Relaxed structures from a DFT study of an adlayer of NH2 on Pt(111)

They can include metastable forms and reference structures, such as a clean host or a free molecule. Learned potentials proposed many of the starting structures, and made any amorphous part.

A slab (H24N12Pt76), relaxed in rev-vdW-DF2 with the first 38 atoms held:
112
Lattice="12.1874 0 0 -6.0937 10.5546 0 0 0 22.5" pbc="T T F"
Pt 0 0 6
Pt 4.811 0.555 6
Pt 9.622 1.111 6
Pt 2.245 1.667 6
Pt 7.056 2.222 6
Pt -0.321 2.777 6
Pt 4.49 3.333 6
Pt 9.301 3.889 6
Pt 1.924 4.444 6
Pt 6.735 5 6
Pt -0.641 5.555 6
Pt 4.169 6.111 6
Pt -3.207 6.666 6
Pt 1.604 7.222 6
Pt 6.414 7.777 6
Pt -0.962 8.333 6
Pt 3.849 8.888 6
Pt -3.528 9.444 6
Pt 1.283 9.999 6
Pt 3.207 0.37 8.283
Pt 8.018 0.926 8.283
Pt 0.641 1.481 8.283
Pt 5.452 2.037 8.283
Pt 10.263 2.592 8.283
Pt 2.886 3.148 8.283
Pt 7.697 3.703 8.283
Pt 0.321 4.259 8.283
Pt 5.132 4.814 8.283
Pt -2.245 5.37 8.283
Pt 2.566 5.925 8.283
Pt 7.377 6.481 8.283
Pt 0 7.036 8.283
Pt 4.811 7.592 8.283
Pt -2.566 8.147 8.283
Pt 2.245 8.703 8.283
Pt -5.132 9.258 8.283
Pt -0.321 9.814 8.283
Pt 4.49 10.369 8.283
Pt 1.628 0.165 10.536
Pt 1.366 2.932 10.521
Pt 6.053 3.499 10.54
Pt -1.219 4.074 10.478
Pt 8.31 5.151 10.464
Pt -1.589 6.881 10.503
Pt -4.257 7.962 10.498
Pt 6.486 0.748 10.649
Pt 11.263 1.327 10.585
Pt 3.894 1.798 10.643
Pt 8.712 2.429 10.58
Pt 3.514 4.653 10.625
Pt 0.951 5.768 10.58
Pt 5.791 6.28 10.624
Pt 3.173 7.41 10.563
Pt 0.639 8.565 10.648
Pt 5.402 9.007 10.58
Pt -1.95 9.606 10.613
Pt 2.877 10.222 10.601
Pt -3.301 6.622 12.606
Pt 9.443 3.91 12.727
Pt 6.108 10.468 12.736
Pt 6.724 4.997 12.837
Pt -0.595 5.529 12.791
Pt 3.888 8.951 12.81
Pt 4.885 0.492 12.898
Pt 2.352 1.4 12.935
Pt 7.144 2.323 12.856
Pt -0.103 2.671 12.851
Pt 4.462 3.242 12.941
Pt 2.019 4.361 12.857
Pt 4.199 6.082 12.859
Pt 1.594 7.119 12.913
Pt -1.041 8.218 12.898
Pt -3.647 9.241 12.86
Pt 9.794 1.261 12.967
Pt 1.419 10.118 13.149
Pt 6.289 7.711 13.665
N 0.937 3.605 14.436
N 7.054 3.682 14.431
N -1.832 4.797 14.391
N 6.042 0.071 14.527
N 2.826 9.404 14.483
N 4.866 6.661 14.71
N -4.406 8.656 14.714
H -2.423 5.471 14.885
N 2.244 1.277 15
N 9.866 1.335 15.022
H 1.494 2.935 15.008
N 4.43 3.398 14.997
H 6.166 3.559 14.992
H 7.906 3.836 14.976
H -1.458 4.09 15.032
H 0.46 4.325 14.985
N 1.683 7.019 14.962
N -1.154 8.166 14.956
H 2.472 8.558 14.998
H 3.22 10.212 15.028
H 6.296 0.874 15.109
H -0.307 9.77 15.066
H 1.341 0.829 15.215
H 3.852 4.224 15.199
H 1.896 6.057 15.248
H 4.186 7.219 15.235
H -3.835 7.992 15.243
H -2.042 8.604 15.227
H 2.962 0.601 15.293
H 10.815 1.623 15.292
H 9.241 2.088 15.335
H 3.849 2.617 15.334
H 5.247 5.9 15.28
H -1.23 7.186 15.257
H 0.752 7.254 15.331
H -4.737 9.408 15.323

A slab (H24N12Pt76), relaxed in rev-vdW-DF2 with the first 38 atoms held:
112
Lattice="12.1874 0 0 -6.0937 10.5546 0 0 0 22.5" pbc="T T F"
Pt 0 0 6
Pt 4.811 0.555 6
Pt 9.622 1.111 6
Pt 2.245 1.667 6
Pt 7.056 2.222 6
Pt -0.321 2.777 6
Pt 4.49 3.333 6
Pt 9.301 3.889 6
Pt 1.924 4.444 6
Pt 6.735 5 6
Pt -0.641 5.555 6
Pt 4.169 6.111 6
Pt -3.207 6.666 6
Pt 1.604 7.222 6
Pt 6.414 7.777 6
Pt -0.962 8.333 6
Pt 3.849 8.888 6
Pt -3.528 9.444 6
Pt 1.283 9.999 6
Pt 3.207 0.37 8.283
Pt 8.018 0.926 8.283
Pt 0.641 1.481 8.283
Pt 5.452 2.037 8.283
Pt 10.263 2.592 8.283
Pt 2.886 3.148 8.283
Pt 7.697 3.703 8.283
Pt 0.321 4.259 8.283
Pt 5.132 4.814 8.283
Pt -2.245 5.37 8.283
Pt 2.566 5.925 8.283
Pt 7.377 6.481 8.283
Pt 0 7.036 8.283
Pt 4.811 7.592 8.283
Pt -2.566 8.147 8.283
Pt 2.245 8.703 8.283
Pt -5.132 9.258 8.283
Pt -0.321 9.814 8.283
Pt 4.49 10.369 8.283
Pt 1.576 0.146 10.536
Pt 3.932 1.814 10.548
Pt 8.726 2.438 10.541
Pt 1.349 2.95 10.502
Pt -1.238 4.071 10.497
Pt 8.28 5.149 10.48
Pt -1.558 6.872 10.488
Pt -4.274 7.965 10.523
Pt 6.453 0.676 10.559
Pt 11.259 1.311 10.632
Pt 6.045 3.542 10.566
Pt 0.961 5.741 10.608
Pt 5.748 6.325 10.637
Pt 3.179 7.401 10.579
Pt 5.395 9.075 10.616
Pt -1.965 9.597 10.584
Pt 2.865 10.22 10.584
Pt 3.518 4.648 10.673
Pt 0.657 8.52 10.67
Pt -3.201 6.613 12.567
Pt 2.371 1.51 12.717
Pt 7.139 2.235 12.676
Pt -0.143 2.701 12.849
Pt 9.364 3.894 12.803
Pt -0.595 5.466 12.821
Pt 3.866 8.965 12.794
Pt 0.017 0.018 12.945
Pt 4.866 0.449 12.856
Pt 2.105 4.261 12.931
Pt 6.818 4.884 12.926
Pt 4.203 5.954 12.925
Pt 1.621 7.002 12.949
Pt -0.953 8.175 12.923
Pt -3.477 9.329 12.852
Pt 9.715 1.261 12.96
Pt 4.595 3.165 13.019
Pt 6.429 7.662 13.113
Pt 1.379 10.052 13.166
N -1.829 4.792 14.415
N 6.013 0.106 14.506
N 0.958 3.509 14.486
N 5.125 6.835 14.512
N -4.457 8.535 14.473
N 2.806 9.354 14.486
H -2.37 5.505 14.911
N 0.086 0.036 14.996
N 9.577 1.421 15.015
N 6.891 4.811 14.977
N 1.735 6.955 14.988
H -3.973 7.819 15.025
N -1.146 8.181 14.971
H 2.462 8.49 14.992
H -5.008 9.265 15.026
H 3.131 10.172 15.047
H 6.221 0.95 15.051
H 1.476 2.84 15.064
N 4.577 2.987 15.056
H -1.454 4.098 15.069
H 0.537 4.245 15.061
H 5.723 6.175 15.075
H 4.59 7.517 15.056
H -0.361 9.831 15.075
H 8.739 1.983 15.219
H 6.335 3.978 15.245
H -2.078 8.553 15.194
H 11.308 0.088 15.344
H 0.529 0.912 15.294
H 10.367 2.003 15.324
H 4.035 2.139 15.275
H 7.856 4.607 15.266
H 2.13 6.06 15.297
H -1.152 7.212 15.314
H 4.009 3.77 15.411
H 0.798 7.049 15.392

A slab (H24N12Pt76), relaxed in rev-vdW-DF2 with the first 38 atoms held:
112
Lattice="12.1874 0 0 -6.0937 10.5546 0 0 0 22.5" pbc="T T F"
Pt 0 0 6
Pt 4.811 0.555 6
Pt 9.622 1.111 6
Pt 2.245 1.667 6
Pt 7.056 2.222 6
Pt -0.321 2.777 6
Pt 4.49 3.333 6
Pt 9.301 3.889 6
Pt 1.924 4.444 6
Pt 6.735 5 6
Pt -0.641 5.555 6
Pt 4.169 6.111 6
Pt -3.207 6.666 6
Pt 1.604 7.222 6
Pt 6.414 7.777 6
Pt -0.962 8.333 6
Pt 3.849 8.888 6
Pt -3.528 9.444 6
Pt 1.283 9.999 6
Pt 3.207 0.37 8.283
Pt 8.018 0.926 8.283
Pt 0.641 1.481 8.283
Pt 5.452 2.037 8.283
Pt 10.263 2.592 8.283
Pt 2.886 3.148 8.283
Pt 7.697 3.703 8.283
Pt 0.321 4.259 8.283
Pt 5.132 4.814 8.283
Pt -2.245 5.37 8.283
Pt 2.566 5.925 8.283
Pt 7.377 6.481 8.283
Pt 0 7.036 8.283
Pt 4.811 7.592 8.283
Pt -2.566 8.147 8.283
Pt 2.245 8.703 8.283
Pt -5.132 9.258 8.283
Pt -0.321 9.814 8.283
Pt 4.49 10.369 8.283
Pt 6.462 0.694 10.528
Pt 1.357 2.928 10.538
Pt -1.228 4.061 10.502
Pt 8.305 5.159 10.483
Pt -1.55 6.859 10.453
Pt -4.28 7.974 10.535
Pt 1.582 0.17 10.587
Pt 11.255 1.313 10.641
Pt 3.898 1.823 10.596
Pt 8.72 2.45 10.563
Pt 6.065 3.536 10.565
Pt 0.97 5.74 10.601
Pt 5.754 6.321 10.619
Pt 3.189 7.411 10.579
Pt 0.717 8.546 10.604
Pt 5.38 9.076 10.647
Pt -1.967 9.6 10.555
Pt 2.88 10.257 10.562
Pt 3.521 4.646 10.663
Pt -3.129 6.633 12.576
Pt 7.124 2.195 12.716
Pt 4.935 0.479 12.779
Pt 9.382 3.854 12.817
Pt -0.618 5.51 12.819
Pt -0.858 8.239 12.765
Pt 3.621 9.003 12.815
Pt 2.392 1.465 12.895
Pt -0.172 2.696 12.854
Pt 2.069 4.278 12.925
Pt 6.87 4.911 12.894
Pt 4.176 6.007 12.886
Pt -3.386 9.31 12.855
Pt 6.021 10.529 12.925
Pt 9.641 1.208 12.984
Pt 4.609 3.248 12.99
Pt 1.599 7.035 12.959
Pt 6.482 7.663 13.074
Pt 1.21 10.001 13.62
N -1.817 4.792 14.409
N 0.91 3.527 14.454
N 5.109 6.91 14.457
N -4.423 8.56 14.458
N 5.706 0.181 14.657
N 2.813 9.292 14.665
N 2.494 1.369 14.946
H -2.36 5.491 14.919
N 9.58 1.383 15.041
H 1.411 2.776 14.995
N 4.69 3.226 15.029
H 0.487 4.263 15.024
N 7.068 4.968 14.953
N 1.633 6.9 15.01
H 4.597 7.629 14.976
H -3.899 7.897 15.036
H -5.044 9.256 14.989
N 6.065 10.501 14.965
H -1.402 4.117 15.058
H 5.591 6.224 15.068
H 2.464 0.378 15.214
H 5.777 1.079 15.156
H 3.437 1.701 15.206
H 7.56 4.106 15.228
H 7.737 5.719 15.173
H 2.5 8.408 15.153
H -0.895 10.039 15.209
H 3.201 10.089 15.211
H 11.199 0 15.324
H 0.444 0.805 15.278
H 8.71 1.88 15.279
H 10.34 2.023 15.306
H 5.429 3.899 15.29
H 2.049 5.992 15.254
H 0.658 6.872 15.335
H 3.819 3.675 15.35

A slab (H24N12Pt76), relaxed in rev-vdW-DF2 with the first 38 atoms held:
112
Lattice="12.1874 0 0 -6.0937 10.5546 0 0 0 22.5" pbc="T T F"
Pt 0 0 6
Pt 4.811 0.555 6
Pt 9.622 1.111 6
Pt 2.245 1.667 6
Pt 7.056 2.222 6
Pt -0.321 2.777 6
Pt 4.49 3.333 6
Pt 9.301 3.889 6
Pt 1.924 4.444 6
Pt 6.735 5 6
Pt -0.641 5.555 6
Pt 4.169 6.111 6
Pt -3.207 6.666 6
Pt 1.604 7.222 6
Pt 6.414 7.777 6
Pt -0.962 8.333 6
Pt 3.849 8.888 6
Pt -3.528 9.444 6
Pt 1.283 9.999 6
Pt 3.207 0.37 8.283
Pt 8.018 0.926 8.283
Pt 0.641 1.481 8.283
Pt 5.452 2.037 8.283
Pt 10.263 2.592 8.283
Pt 2.886 3.148 8.283
Pt 7.697 3.703 8.283
Pt 0.321 4.259 8.283
Pt 5.132 4.814 8.283
Pt -2.245 5.37 8.283
Pt 2.566 5.925 8.283
Pt 7.377 6.481 8.283
Pt 0 7.036 8.283
Pt 4.811 7.592 8.283
Pt -2.566 8.147 8.283
Pt 2.245 8.703 8.283
Pt -5.132 9.258 8.283
Pt -0.321 9.814 8.283
Pt 4.49 10.369 8.283
Pt 1.649 0.193 10.514
Pt 6.457 0.693 10.54
Pt 1.373 2.941 10.528
Pt -1.234 4.077 10.499
Pt 8.297 5.152 10.483
Pt -1.56 6.867 10.496
Pt -4.272 7.967 10.519
Pt 11.256 1.341 10.562
Pt 3.922 1.819 10.626
Pt 8.724 2.438 10.558
Pt 6.062 3.538 10.573
Pt 0.964 5.737 10.61
Pt 5.754 6.314 10.644
Pt 3.166 7.393 10.575
Pt 5.385 9.043 10.552
Pt -1.95 9.586 10.602
Pt 2.861 10.224 10.588
Pt 3.521 4.639 10.663
Pt 0.655 8.528 10.681
Pt -3.209 6.616 12.593
Pt 7.168 2.216 12.711
Pt -6.035 10.517 12.683
Pt 4.95 0.459 12.839
Pt -0.119 2.678 12.832
Pt 9.378 3.853 12.814
Pt -0.597 5.459 12.822
Pt 3.876 8.962 12.779
Pt -3.481 9.305 12.832
Pt 2.426 1.435 12.926
Pt 2.09 4.245 12.943
Pt 6.854 4.891 12.918
Pt 4.179 5.937 12.898
Pt -0.957 8.166 12.932
Pt 9.792 1.22 12.952
Pt 4.625 3.199 13.03
Pt 1.618 7.017 12.95
Pt 6.385 7.66 13.146
Pt 1.411 10.04 13.244
N -1.807 4.743 14.41
N 6.016 0.092 14.537
N 0.927 3.486 14.458
N 5.059 6.798 14.513
N -4.573 8.676 14.512
N 2.877 9.344 14.506
H -2.363 5.428 14.928
N 2.443 1.337 14.981
N 9.9 1.289 15.006
H 1.41 2.71 14.999
H -1.427 4.031 15.042
H 0.48 4.215 15.021
N 7.061 4.936 14.977
N 1.742 6.961 14.99
N -1.167 8.158 14.978
H 2.536 8.48 15.011
H -5.109 9.374 15.039
H 3.258 10.161 15.048
H 6.176 0.941 15.09
N 4.661 3.187 15.064
H 5.587 6.118 15.096
H 4.5 7.466 15.051
H -0.392 9.819 15.091
H 7.783 5.64 15.188
H -4.113 8.024 15.156
H -2.108 8.514 15.192
H 2.305 0.362 15.267
H 10.867 1.536 15.257
H 3.408 1.577 15.262
H 9.315 2.074 15.321
H 5.379 3.872 15.344
H 7.49 4.042 15.252
H 2.077 6.039 15.291
H -1.167 7.185 15.31
H 3.771 3.614 15.364
H 0.809 7.107 15.391

A slab (H28N14Pt76), relaxed in rev-vdW-DF2 with the first 38 atoms held:
118
Lattice="12.1874 0 0 -6.0937 10.5546 0 0 0 22.5" pbc="T T F"
Pt 0 0 6
Pt 4.811 0.555 6
Pt 9.622 1.111 6
Pt 2.245 1.667 6
Pt 7.056 2.222 6
Pt -0.321 2.777 6
Pt 4.49 3.333 6
Pt 9.301 3.889 6
Pt 1.924 4.444 6
Pt 6.735 5 6
Pt -0.641 5.555 6
Pt 4.169 6.111 6
Pt -3.207 6.666 6
Pt 1.604 7.222 6
Pt 6.414 7.777 6
Pt -0.962 8.333 6
Pt 3.849 8.888 6
Pt -3.528 9.444 6
Pt 1.283 9.999 6
Pt 3.207 0.37 8.283
Pt 8.018 0.926 8.283
Pt 0.641 1.481 8.283
Pt 5.452 2.037 8.283
Pt 10.263 2.592 8.283
Pt 2.886 3.148 8.283
Pt 7.697 3.703 8.283
Pt 0.321 4.259 8.283
Pt 5.132 4.814 8.283
Pt -2.245 5.37 8.283
Pt 2.566 5.925 8.283
Pt 7.377 6.481 8.283
Pt 0 7.036 8.283
Pt 4.811 7.592 8.283
Pt -2.566 8.147 8.283
Pt 2.245 8.703 8.283
Pt -5.132 9.258 8.283
Pt -0.321 9.814 8.283
Pt 4.49 10.369 8.283
Pt 6.461 0.697 10.511
Pt 8.752 2.442 10.532
Pt -1.207 4.059 10.492
Pt 8.28 5.144 10.461
Pt -1.527 6.859 10.476
Pt -4.282 7.941 10.511
Pt -1.954 9.593 10.54
Pt 1.601 0.179 10.573
Pt 11.278 1.306 10.612
Pt 3.901 1.819 10.598
Pt 1.405 2.967 10.611
Pt 6.063 3.544 10.555
Pt 0.988 5.711 10.603
Pt 3.17 7.39 10.576
Pt 0.657 8.533 10.642
Pt 5.391 9.073 10.588
Pt 2.865 10.23 10.577
Pt 5.697 6.323 10.717
Pt 3.53 4.642 10.769
Pt -3.129 6.553 12.543
Pt 7.208 2.183 12.665
Pt 4.988 0.349 12.783
Pt -0.159 2.62 12.826
Pt 9.417 3.856 12.794
Pt -0.525 5.429 12.819
Pt 3.83 8.941 12.769
Pt -3.387 9.275 12.776
Pt 2.458 1.371 12.939
Pt 6.893 4.863 12.922
Pt 1.567 7.181 12.885
Pt -0.956 8.145 12.934
Pt 6.102 10.497 12.915
Pt 9.726 1.216 12.963
Pt 4.712 3.065 12.98
Pt 4.276 5.966 13.05
Pt 6.564 7.664 13.038
Pt 2.089 4.154 13.109
Pt 1.412 10.033 13.363
N -1.772 4.748 14.406
N -4.369 8.525 14.429
N 0.839 3.308 14.522
N 3.172 5.14 14.538
N 5.302 6.977 14.505
N 5.982 0.15 14.551
N 2.936 9.318 14.578
H -2.329 5.45 14.899
N 1.38 7.052 14.945
H 6.006 1.084 15.012
N 2.562 1.227 14.992
N 9.58 1.381 15.02
H 1.429 2.612 15.046
N 5.059 2.834 15.001
N 7.106 4.924 14.981
H 4.773 7.69 15.015
H -3.874 7.818 14.98
N -1.221 8.225 14.988
H -4.952 9.214 14.987
N 6.074 10.448 14.974
H -1.445 4.031 15.06
H 0.432 4.029 15.123
H 3.733 4.519 15.13
H 2.652 5.883 15.057
H 0.746 6.255 15.108
H 5.784 6.289 15.12
H 2.649 8.498 15.134
H -0.449 9.911 15.134
H 3.248 10.167 15.108
H 3.534 0.983 15.215
H 8.739 1.94 15.218
H 7.855 5.601 15.183
H 0.792 7.847 15.238
H -2.141 8.646 15.168
H 2.019 0.401 15.27
H 0.075 0.861 15.304
H 10.371 1.951 15.344
H 7.51 4.021 15.266
H 5.131 10.176 15.268
H 5.517 3.686 15.351
H -1.27 7.271 15.364
H 4.156 2.725 15.481

A slab (H28N14Pt76), relaxed in rev-vdW-DF2 with the first 38 atoms held:
118
Lattice="12.1874 0 0 -6.0937 10.5546 0 0 0 22.5" pbc="T T F"
Pt 0 0 6
Pt 4.811 0.555 6
Pt 9.622 1.111 6
Pt 2.245 1.667 6
Pt 7.056 2.222 6
Pt -0.321 2.777 6
Pt 4.49 3.333 6
Pt 9.301 3.889 6
Pt 1.924 4.444 6
Pt 6.735 5 6
Pt -0.641 5.555 6
Pt 4.169 6.111 6
Pt -3.207 6.666 6
Pt 1.604 7.222 6
Pt 6.414 7.777 6
Pt -0.962 8.333 6
Pt 3.849 8.888 6
Pt -3.528 9.444 6
Pt 1.283 9.999 6
Pt 3.207 0.37 8.283
Pt 8.018 0.926 8.283
Pt 0.641 1.481 8.283
Pt 5.452 2.037 8.283
Pt 10.263 2.592 8.283
Pt 2.886 3.148 8.283
Pt 7.697 3.703 8.283
Pt 0.321 4.259 8.283
Pt 5.132 4.814 8.283
Pt -2.245 5.37 8.283
Pt 2.566 5.925 8.283
Pt 7.377 6.481 8.283
Pt 0 7.036 8.283
Pt 4.811 7.592 8.283
Pt -2.566 8.147 8.283
Pt 2.245 8.703 8.283
Pt -5.132 9.258 8.283
Pt -0.321 9.814 8.283
Pt 4.49 10.369 8.283
Pt 1.38 2.934 10.525
Pt -1.24 4.049 10.482
Pt 8.29 5.141 10.461
Pt -1.551 6.857 10.464
Pt -4.274 7.975 10.506
Pt 1.614 0.185 10.575
Pt 6.47 0.733 10.601
Pt 11.271 1.32 10.611
Pt 3.926 1.814 10.632
Pt 8.669 2.438 10.613
Pt 6.076 3.513 10.614
Pt 3.531 4.647 10.636
Pt 0.97 5.74 10.598
Pt 5.748 6.318 10.591
Pt 3.172 7.423 10.562
Pt 5.4 9.091 10.592
Pt -1.946 9.596 10.566
Pt 2.861 10.246 10.581
Pt 0.653 8.546 10.656
Pt -3.194 6.601 12.538
Pt 4.914 0.463 12.835
Pt -0.108 2.709 12.831
Pt 9.38 3.899 12.78
Pt -0.581 5.443 12.798
Pt 3.857 9.015 12.769
Pt -3.448 9.299 12.814
Pt 0.03 0.01 12.921
Pt 9.766 1.272 12.947
Pt 2.442 1.464 12.926
Pt 2.083 4.292 12.91
Pt 6.831 4.956 12.878
Pt 4.168 6.018 12.855
Pt 1.614 7.048 12.941
Pt -0.967 8.111 12.882
Pt 7.174 2.242 12.973
Pt 4.598 3.27 13.015
Pt 6.416 7.7 13.054
Pt 1.353 9.992 13.182
N -1.808 4.748 14.401
N 5.065 6.918 14.445
N -4.439 8.51 14.434
N 0.945 3.53 14.456
N 2.836 9.405 14.496
N -0.179 10.419 14.493
N 7.047 5.143 14.919
H -2.383 5.414 14.922
N -1.194 7.98 14.93
N 2.542 1.384 14.98
N 9.845 1.482 14.993
N 7.193 2.374 15.022
H 1.44 2.781 15.003
N 4.529 3.473 15.048
H -1.449 4.019 15.026
H 0.495 4.257 15.018
H 5.632 6.253 15.025
N 1.753 7.003 14.982
H 4.527 7.604 14.98
H -3.967 7.785 14.986
H 2.516 8.539 15.014
H -5.033 9.238 14.982
H -0.491 9.545 14.98
H 3.163 10.234 15.037
N -6.018 10.461 14.97
H 6.121 0.645 15.12
H 7.798 5.817 15.112
H 2.562 0.393 15.25
H 3.466 1.763 15.246
H 10.805 1.766 15.221
H 9.251 2.288 15.228
H 7.393 4.21 15.229
H -1.119 6.998 15.215
H -2.145 8.276 15.178
H 0.504 0.769 15.329
H 6.215 2.469 15.347
H 3.601 3.851 15.284
H 5.186 4.232 15.286
H 2.126 6.096 15.285
H 5.217 10.405 15.34
H 7.605 1.527 15.428
H 0.82 7.115 15.391

A slab (H28N14Pt76), relaxed in rev-vdW-DF2 with the first 38 atoms held:
118
Lattice="12.1874 0 0 -6.0937 10.5546 0 0 0 22.5" pbc="T T F"
Pt 0 0 6
Pt 4.811 0.555 6
Pt 9.622 1.111 6
Pt 2.245 1.667 6
Pt 7.056 2.222 6
Pt -0.321 2.777 6
Pt 4.49 3.333 6
Pt 9.301 3.889 6
Pt 1.924 4.444 6
Pt 6.735 5 6
Pt -0.641 5.555 6
Pt 4.169 6.111 6
Pt -3.207 6.666 6
Pt 1.604 7.222 6
Pt 6.414 7.777 6
Pt -0.962 8.333 6
Pt 3.849 8.888 6
Pt -3.528 9.444 6
Pt 1.283 9.999 6
Pt 3.207 0.37 8.283
Pt 8.018 0.926 8.283
Pt 0.641 1.481 8.283
Pt 5.452 2.037 8.283
Pt 10.263 2.592 8.283
Pt 2.886 3.148 8.283
Pt 7.697 3.703 8.283
Pt 0.321 4.259 8.283
Pt 5.132 4.814 8.283
Pt -2.245 5.37 8.283
Pt 2.566 5.925 8.283
Pt 7.377 6.481 8.283
Pt 0 7.036 8.283
Pt 4.811 7.592 8.283
Pt -2.566 8.147 8.283
Pt 2.245 8.703 8.283
Pt -5.132 9.258 8.283
Pt -0.321 9.814 8.283
Pt 4.49 10.369 8.283
Pt 6.457 0.699 10.521
Pt 8.763 2.453 10.533
Pt 6.09 3.536 10.546
Pt -1.198 4.06 10.514
Pt 8.287 5.157 10.462
Pt -1.537 6.859 10.483
Pt -4.291 7.955 10.511
Pt -1.971 9.594 10.539
Pt 1.59 0.19 10.583
Pt 11.277 1.306 10.622
Pt 3.89 1.82 10.587
Pt 1.376 2.956 10.62
Pt 3.589 4.644 10.611
Pt 0.975 5.722 10.604
Pt 3.17 7.398 10.584
Pt 0.646 8.54 10.63
Pt 5.387 9.079 10.589
Pt 2.863 10.235 10.578
Pt 5.704 6.34 10.743
Pt -3.162 6.593 12.545
Pt 7.206 2.22 12.657
Pt 4.915 0.404 12.765
Pt 9.42 3.903 12.802
Pt 3.827 8.959 12.772
Pt -3.459 9.335 12.782
Pt 9.729 1.269 12.942
Pt 4.692 3.1 12.94
Pt 2.064 4.269 12.851
Pt 6.884 4.89 12.92
Pt -0.527 5.451 12.865
Pt 1.539 7.229 12.882
Pt -1.006 8.184 12.919
Pt 6.075 10.553 12.916
Pt 2.394 1.494 12.988
Pt -0.098 2.714 12.958
Pt 4.215 5.918 13.063
Pt 6.508 7.68 13.07
Pt 1.387 10.076 13.282
N -1.799 4.812 14.404
N -4.407 8.558 14.437
N 5.964 0.184 14.499
N 2.998 5.055 14.483
N 5.252 6.933 14.517
N 2.892 9.393 14.543
H -2.343 5.535 14.88
N 1.36 7.112 14.938
H 6.001 1.115 14.968
N 2.55 1.252 15.015
N 9.553 1.439 14.986
N 0.107 2.924 15.006
N 5.001 2.854 14.96
N 7.066 4.914 14.976
H 2.538 5.814 15.026
H 4.706 7.617 15.048
H -3.898 7.856 14.984
N -1.248 8.28 14.971
H -4.968 9.259 15.002
N 5.999 10.422 14.967
H 0.446 3.888 15.146
H -1.412 4.112 15.055
H 3.503 4.374 15.058
H 5.764 6.242 15.109
H 0.722 6.317 15.109
H 2.599 8.586 15.115
H -0.451 9.941 15.088
H 3.209 10.261 15.056
H 3.449 0.777 15.181
H 8.693 1.967 15.184
H 7.88 5.498 15.21
H 0.776 7.91 15.231
H -2.169 8.69 15.166
H 5.141 9.914 15.21
H 1.848 0.545 15.279
H -0.253 0.809 15.343
H 10.337 2.035 15.298
H 0.957 2.393 15.271
H 7.346 3.968 15.268
H 4.096 2.617 15.393
H 5.354 3.734 15.356
H -1.27 7.332 15.366

A slab (H28N14Pt76), relaxed in rev-vdW-DF2 with the first 38 atoms held:
118
Lattice="12.1874 0 0 -6.0937 10.5546 0 0 0 22.5" pbc="T T F"
Pt 0 0 6
Pt 4.811 0.555 6
Pt 9.622 1.111 6
Pt 2.245 1.667 6
Pt 7.056 2.222 6
Pt -0.321 2.777 6
Pt 4.49 3.333 6
Pt 9.301 3.889 6
Pt 1.924 4.444 6
Pt 6.735 5 6
Pt -0.641 5.555 6
Pt 4.169 6.111 6
Pt -3.207 6.666 6
Pt 1.604 7.222 6
Pt 6.414 7.777 6
Pt -0.962 8.333 6
Pt 3.849 8.888 6
Pt -3.528 9.444 6
Pt 1.283 9.999 6
Pt 3.207 0.37 8.283
Pt 8.018 0.926 8.283
Pt 0.641 1.481 8.283
Pt 5.452 2.037 8.283
Pt 10.263 2.592 8.283
Pt 2.886 3.148 8.283
Pt 7.697 3.703 8.283
Pt 0.321 4.259 8.283
Pt 5.132 4.814 8.283
Pt -2.245 5.37 8.283
Pt 2.566 5.925 8.283
Pt 7.377 6.481 8.283
Pt 0 7.036 8.283
Pt 4.811 7.592 8.283
Pt -2.566 8.147 8.283
Pt 2.245 8.703 8.283
Pt -5.132 9.258 8.283
Pt -0.321 9.814 8.283
Pt 4.49 10.369 8.283
Pt -1.253 4.053 10.475
Pt 8.303 5.16 10.465
Pt -1.541 6.864 10.461
Pt 3.191 7.4 10.546
Pt -4.279 7.999 10.497
Pt 1.581 0.201 10.589
Pt 6.457 0.707 10.56
Pt 11.23 1.311 10.627
Pt 3.898 1.819 10.607
Pt 8.662 2.441 10.622
Pt 1.36 2.956 10.573
Pt 6.052 3.526 10.585
Pt 1 5.703 10.591
Pt 5.786 6.313 10.555
Pt 0.656 8.505 10.645
Pt 5.408 9.09 10.634
Pt -1.957 9.607 10.559
Pt 2.864 10.221 10.576
Pt 3.537 4.614 10.756
Pt -3.174 6.69 12.526
Pt 4.912 0.404 12.805
Pt 7.212 2.328 12.822
Pt -0.234 2.692 12.805
Pt 9.39 3.969 12.817
Pt -0.544 5.46 12.76
Pt 4.327 6.334 12.807
Pt 3.9 9.033 12.81
Pt -3.502 9.327 12.803
Pt 2.421 1.453 12.912
Pt 6.915 5.175 12.898
Pt 1.652 7.01 12.923
Pt -0.941 8.123 12.902
Pt 0.004 0.032 13.012
Pt 9.679 1.274 12.999
Pt 4.75 3.482 13.004
Pt 1.377 9.99 13.043
Pt 2.055 4.227 13.086
Pt 6.468 7.854 13.497
N -1.795 4.931 14.379
N 6.011 2.763 14.466
N 0.729 3.444 14.485
N 3.486 4.012 14.535
N 2.747 9.355 14.472
N -0.016 10.5 14.487
N -4.237 8.705 14.614
N 5.021 6.901 14.668
H -2.15 5.79 14.825
N -1.371 7.875 14.929
N 2.645 1.411 14.974
H 5.498 2.056 14.998
H 0.32 4.195 15.044
N 7.194 5.137 14.975
N 1.644 6.891 14.983
H 2.345 8.533 14.979
H -0.272 9.678 15.04
H 3.01 10.195 15.037
N 0.016 0.114 15.072
H 6.528 0.653 15.074
N 9.456 1.421 15.051
H 1.285 2.789 15.061
H 3.234 3.19 15.127
H 6.289 3.575 15.051
H -1.488 4.248 15.079
H 8.038 4.565 15.122
H 3.812 4.833 15.052
H -3.616 8.059 15.116
H 3.533 0.921 15.153
H 8.66 2.056 15.204
H 5.465 6.164 15.239
H 0.758 6.441 15.249
H 4.435 7.537 15.214
H -4.691 9.448 15.191
H 1.922 0.767 15.329
H -0.134 1.1 15.316
H 7.497 6.079 15.258
H 2.354 6.204 15.263
H -1.817 8.736 15.268
H 10.268 1.937 15.415
H 5.247 10.207 15.387
H -0.492 7.783 15.454
